Relaxed structures: Al0.5Ga0.5As/In0.5Al0.3125Ga0.1875P on GaAs(001)

Each layer is strained to the substrate's lattice, and an alloy is one quasirandom cell.

A superlattice of the two layers (Al21As24Ga17In10P24), relaxed in r2SCAN:
96
Lattice="7.9917 0 0 0 7.9917 0 0 0 34.0186" pbc="T T T"
Al 0.015 7.979 0.642
Ga 0.013 4.011 0.655
Ga 3.981 4.011 0.683
Ga 3.983 7.978 0.66
As 6 0.003 2.062
As 1.99 4.013 2.11
As 5.999 3.993 2.077
As 1.991 7.974 2.095
Al 1.995 1.996 3.502
Al 5.994 1.995 3.502
Al 1.994 5.996 3.53
Ga 5.993 5.995 3.494
As 3.995 1.995 4.927
As 7.989 1.996 4.93
As 4.001 5.998 4.936
As 7.983 5.997 4.94
Al 3.999 0.002 6.363
Al 7.987 0.002 6.36
Ga 3.999 3.997 6.36
Al 7.987 3.996 6.354
As 1.995 0.002 7.778
As 5.995 0.002 7.784
As 1.994 3.995 7.781
As 5.996 3.994 7.786
Al 1.994 1.997 9.206
Ga 5.993 1.997 9.212
Ga 1.996 5.994 9.208
Ga 5.994 5.995 9.21
As 3.993 1.991 10.623
As 7.991 1.995 10.635
As 3.995 6.001 10.629
As 7.99 5.998 10.64
Ga 3.998 3.993 12.031
Ga 3.999 0.003 12.063
Al 7.987 0.004 12.067
Ga 7.987 3.994 12.059
As 1.996 0.012 13.488
As 5.993 0.005 13.501
As 2.015 3.987 13.462
As 5.974 3.988 13.474
Al 2.017 2.011 14.917
Al 5.971 2.008 14.925
Al 2.016 5.984 14.872
Ga 5.97 5.98 14.907
As 0 2.089 16.3
As 0.018 5.905 16.264
As 3.971 5.996 16.345
As 3.993 1.991 16.386
Al 0.015 4.015 17.795
Al 3.981 4.013 17.787
In 0.021 7.974 17.828
Al 3.981 7.969 17.81
P 5.99 4.081 19.077
P 2.003 3.991 19.152
P 5.881 7.901 19.201
P 2.117 0.001 19.276
Ga 2.031 5.957 20.541
Ga 5.957 5.954 20.538
Al 2.033 2.028 20.559
In 5.954 2.031 20.59
P 0 5.986 21.803
P 0.117 1.994 21.924
P 3.992 5.88 21.919
P 3.869 2.106 22.045
In 0.041 4.031 23.413
Al 3.963 4.031 23.414
In 0.043 7.946 23.412
In 3.961 7.95 23.413
P 5.887 4.001 24.775
P 5.998 0.004 24.895
P 2.114 4.107 24.895
P 2.003 7.883 25.015
In 2.038 2.035 26.381
In 5.952 2.042 26.38
Ga 2.038 5.957 26.377
In 5.958 5.96 26.377
P 0.111 5.873 27.745
P 0 2.118 27.869
P 3.886 5.988 27.872
P 3.994 1.999 27.999
Al 0.04 4.038 29.232
Al 3.962 4.032 29.248
In 0.042 7.953 29.201
Al 3.958 7.952 29.247
P 5.999 4.121 30.5
P 2 4.002 30.63
P 5.906 7.872 30.578
P 2.089 0 30.708
In 5.98 2.019 31.939
Al 2.012 2.017 31.995
Ga 2.011 5.978 32
Ga 5.979 5.976 31.982
P 3.997 5.977 33.343
P 7.988 5.992 33.313
P 0.085 2.001 33.377
P 3.911 2.015 33.407
